Relaxed surfaces of AsSc4Te3 (P63/mmc)

Miller indices refer to the conventional cell with roughly a = 4.0 Å, c = 26.6 Å. A slab's termination, or an adsorbate's site, needn't be the most stable one. Unless it was free, the lattice is the bulk crystal's, which may come from another functional.

A (10-10) slab with N added as an adsorbate (As12NSc48Te36), relaxed in RPBE with the first 76 atoms held:
97
Lattice="8.2125 0 0 0 27.4744 0 0 0 26.7538" pbc="T T F"
Te 2.053 17.093 6.267
Te 6.159 17.093 6.267
Te 2.053 24.119 6.267
Te 6.159 24.119 6.267
Sc 0 18.679 7.643
Sc 4.106 18.679 7.643
Sc 0 22.533 7.643
Sc 4.106 22.533 7.643
Sc 0 15.367 7.771
Sc 4.106 15.367 7.771
Sc 0 25.845 7.771
Sc 4.106 25.845 7.771
Te 2.053 6.869 8.193
Te 6.159 6.869 8.193
As 2.053 13.791 8.566
As 6.159 13.791 8.566
As 2.053 27.421 8.566
As 6.159 27.421 8.566
Te 2.053 20.606 8.663
Te 6.159 20.606 8.663
Sc 0 5.278 9.634
Sc 4.106 5.278 9.634
Sc 0 8.459 9.634
Sc 4.106 8.459 9.634
Sc 0 1.235 9.808
Sc 4.106 1.235 9.808
Sc 0 12.502 9.808
Sc 4.106 12.502 9.808
Te 0 17.108 10.057
Te 4.106 17.108 10.057
Te 0 24.104 10.057
Te 4.106 24.104 10.057
Te 2.053 3.342 10.622
Te 6.159 3.342 10.622
Te 2.053 10.395 10.622
Te 6.159 10.395 10.622
Sc 2.053 15.164 11.074
Sc 6.159 15.164 11.074
Sc 2.053 26.047 11.074
Sc 6.159 26.047 11.074
Sc 2.053 18.865 11.153
Sc 6.159 18.865 11.153
Sc 2.053 22.347 11.153
Sc 6.159 22.347 11.153
Te 0 6.869 12.001
Te 4.106 6.869 12.001
As 0 0 12.127
As 4.106 0 12.127
As 0 13.737 12.127
As 4.106 13.737 12.127
Te 0 20.606 12.252
Te 4.106 20.606 12.252
Sc 2.053 5.127 13.1
Sc 6.159 5.127 13.1
Sc 2.053 8.61 13.1
Sc 6.159 8.61 13.1
Sc 2.053 1.427 13.18
Sc 6.159 1.427 13.18
Sc 2.053 12.31 13.18
Sc 6.159 12.31 13.18
Te 2.053 17.079 13.632
Te 6.159 17.079 13.632
Te 2.053 24.133 13.632
Te 6.159 24.133 13.632
Te 0 3.371 14.197
Te 4.106 3.371 14.197
Te 0 10.366 14.197
Te 4.106 10.366 14.197
Sc 0 14.973 14.446
Sc 4.106 14.973 14.446
Sc 0 26.239 14.446
Sc 4.106 26.239 14.446
Sc 0 19.015 14.62
Sc 4.106 19.015 14.62
Sc 0 22.196 14.62
Sc 4.106 22.196 14.62
Te 2.082 6.869 15.577
Te 6.131 6.869 15.577
As 2.041 0.049 15.681
As 6.171 0.049 15.681
As 2.041 13.688 15.681
As 6.171 13.688 15.681
Te 2.053 20.606 16.057
Te 6.159 20.606 16.057
Sc 4.106 1.613 16.486
Sc 0 1.672 16.483
Sc 0 12.065 16.483
Sc 4.106 12.124 16.486
Sc 4.106 4.926 16.634
Sc 4.106 8.811 16.634
Sc 0 5.293 17.313
Sc 0 8.444 17.313
Te 2.11 3.268 18.014
Te 6.103 3.268 18.014
Te 2.11 10.469 18.014
Te 6.103 10.469 18.014
N 0 6.869 18.309
